Relaxed crystal structures

YCoCH (P42/mmc), relaxed in r2SCAN:
{"group": "P4_2/mmc", "cell": {"a": 3.648, "c": 6.845}, "sites": [["Y", "2e", 0, 0, 0.25], ["Co", "2b", 0.5, 0.5, 0], ["C", "2c", 0, 0.5, 0], ["H", "2d", 0, 0.5, 0.5]]}

ThFeCH (P42/mmc), relaxed in r2SCAN:
{"group": "P4_2/mmc", "cell": {"a": 3.818, "c": 7.2}, "sites": [["Th", "2e", 0, 0, 0.25], ["Fe", "2b", 0.5, 0.5, 0], ["C", "2c", 0, 0.5, 0], ["H", "2d", 0, 0.5, 0.5]]}

Th2FeRuC2H2 (Pmmm), relaxed in r2SCAN:
{"group": "Pmmm", "cell": {"a": 3.846, "b": 3.915, "c": 7.146}, "sites": [["Th", "2q", 0, 0, 0.2494], ["Fe", "1f", 0.5, 0.5, 0], ["Ru", "1h", 0.5, 0.5, 0.5], ["C", "1e", 0, 0.5, 0], ["H", "1b", 0.5, 0, 0], ["C", "1d", 0.5, 0, 0.5], ["H", "1g", 0, 0.5, 0.5]]}

Th4FeCoC4H2 (Pmmm), relaxed in r2SCAN:
{"group": "Pmmm", "cell": {"a": 3.769, "b": 3.79, "c": 12.569}, "sites": [["Fe", "1a", 0, 0, 0], ["Co", "1h", 0.5, 0.5, 0.5], ["H", "1b", 0.5, 0, 0], ["H", "1d", 0.5, 0, 0.5], ["C", "2q", 0, 0, 0.1573], ["C", "2t", 0.5, 0.5, 0.3424], ["Th", "2t", 0.5, 0.5, 0.1473], ["Th", "2q", 0, 0, 0.3558]]}

LaTh3Co2C4H2 (C2), relaxed in r2SCAN:
{"group": "C2", "cell": {"a": 5.379, "b": 12.454, "c": 5.382, "beta": 89.72}, "sites": [["La", "2a", 0, 0.146, 0], ["Th", "2b", 0, 0.6496, 0.5], ["Th", "2a", 0, 0.8592, 0], ["Th", "2b", 0, 0.3575, 0.5], ["Co", "2a", 0, 0.5073, 0], ["Co", "2b", 0, 0.0044, 0.5], ["C", "2a", 0, 0.3564, 0], ["C", "2a", 0, 0.6611, 0], ["C", "2b", 0, 0.1621, 0.5], ["C", "2b", 0, 0.8452, 0.5], ["H", "4c", 0.2268, 0.0039, 0.7208]]}

ThFeCH (Pmmm), relaxed in r2SCAN:
{"group": "Pmmm", "cell": {"a": 3.804, "b": 3.787, "c": 3.667}, "sites": [["Th", "1h", 0.5, 0.5, 0.5], ["Fe", "1a", 0, 0, 0], ["C", "1b", 0.5, 0, 0], ["H", "1e", 0, 0.5, 0]]}

LiV2S4 (P-3m1), no spin, relaxed in r2SCAN:
{"group": "P-3m1", "cell": {"a": 3.272, "c": 12.144}, "sites": [["Li", "1a", 0, 0, 0], ["V", "2c", 0, 0, 0.2574], ["S", "2d", "1/3", "2/3", 0.1376], ["S", "2d", "1/3", "2/3", 0.6272]]}

LiV2C21S4 (P1), relaxed in r2SCAN:
{"group": "P1", "cell": {"a": 6.517, "b": 6.52, "c": 17.353, "alpha": 90.78, "beta": 90.35, "gamma": 119.98}, "sites": [["Li", "1a", 0, 0, 0], ["Li", "1a", 0.3492, 0.6822, 0.3293], ["V", "1a", 0.2135, 0.8984, 0.1667], ["V", "1a", 0.2168, 0.3567, 0.1663], ["V", "1a", 0.677, 0.3451, 0.1671], ["V", "1a", 0.7372, 0.9131, 0.1682], ["C", "1a", 0.0268, 0.2181, 0.667], ["C", "1a", 0.0362, 0.2304, 0.8698], ["C", "1a", 0.0633, 0.4423, 0.4637], ["C", "1a", 0.0838, 0.4685, 0.8702], ["C", "1a", 0.1109, 0.6806, 0.4637], ["C", "1a", 0.122, 0.6943, 0.6669], ["C", "1a", 0.1697, 0.9324, 0.667], ["C", "1a", 0.1791, 0.9442, 0.8699], ["C", "1a", 0.2065, 0.1566, 0.4638], ["C", "1a", 0.2269, 0.1827, 0.8697], ["C", "1a", 0.2539, 0.3945, 0.4638], ["C", "1a", 0.2649, 0.4086, 0.6669], ["C", "1a", 0.3125, 0.6467, 0.6669], ["C", "1a", 0.3217, 0.6586, 0.8702], ["C", "1a", 0.3493, 0.8714, 0.4637], ["C", "1a", 0.3697, 0.8966, 0.8703], ["C", "1a", 0.3971, 0.1097, 0.4636], ["C", "1a", 0.4078, 0.1229, 0.6669], ["C", "1a", 0.4554, 0.361, 0.6669], ["C", "1a", 0.465, 0.3733, 0.8701], ["C", "1a", 0.4924, 0.5851, 0.4638], ["C", "1a", 0.5118, 0.6107, 0.8702], ["C", "1a", 0.5403, 0.8237, 0.4637], ["C", "1a", 0.5506, 0.8372, 0.6669], ["C", "1a", 0.5983, 0.0753, 0.6669], ["C", "1a", 0.6071, 0.0872, 0.8704], ["C", "1a", 0.6352, 0.2997, 0.4635], ["C", "1a", 0.6551, 0.3253, 0.8704], ["C", "1a", 0.683, 0.5377, 0.4636], ["C", "1a", 0.6935, 0.5515, 0.6669], ["C", "1a", 0.7411, 0.7896, 0.667], ["C", "1a", 0.7499, 0.8012, 0.87], ["C", "1a", 0.7785, 0.0144, 0.4635], ["C", "1a", 0.7976, 0.0396, 0.87], ["C", "1a", 0.8254, 0.2519, 0.4634], ["C", "1a", 0.8363, 0.2658, 0.6669], ["C", "1a", 0.884, 0.5039, 0.6669], ["C", "1a", 0.8931, 0.5153, 0.8703], ["C", "1a", 0.9205, 0.7283, 0.4636], ["C", "1a", 0.9407, 0.7534, 0.87], ["C", "1a", 0.9685, 0.9663, 0.4638], ["C", "1a", 0.9792, 0.9801, 0.667], ["S", "1a", 0.0382, 0.5413, 0.24], ["S", "1a", 0.0554, 0.0557, 0.2555], ["S", "1a", 0.3707, 0.2011, 0.0762], ["S", "1a", 0.3816, 0.7116, 0.0924], ["S", "1a", 0.5452, 0.0476, 0.2548], ["S", "1a", 0.5564, 0.5565, 0.2466], ["S", "1a", 0.8664, 0.6983, 0.0904], ["S", "1a", 0.879, 0.2176, 0.0818]]}

Th5Fe4OsC5H5 (P42/m), relaxed in r2SCAN:
{"group": "P4_2/m", "cell": {"a": 8.597, "c": 7.184}, "sites": [["Th", "8k", 0.3014, 0.101, 0.2493], ["Th", "2f", 0.5, 0.5, 0.25], ["Os", "2a", 0, 0, 0], ["Fe", "4j", 0.4039, 0.7986, 0], ["Fe", "4j", 0.2022, 0.4065, 0], ["C", "4j", 0.2104, 0.8942, 0], ["C", "4j", 0.604, 0.7006, 0], ["C", "2c", 0, 0.5, 0], ["H", "4j", 0.0916, 0.1841, 0], ["H", "4j", 0.302, 0.5967, 0], ["H", "2d", 0.5, 0, 0]]}

Th2MnCoC2H2 (P42/mnm), relaxed in r2SCAN:
{"group": "P4_2/mnm", "cell": {"a": 5.372, "c": 7.203}, "sites": [["Th", "4d", 0, 0.5, 0.25], ["Mn", "2a", 0, 0, 0], ["Co", "2b", 0, 0, 0.5], ["C", "4f", 0.2519, 0.2519, 0], ["H", "4g", 0.2385, 0.7615, 0]]}
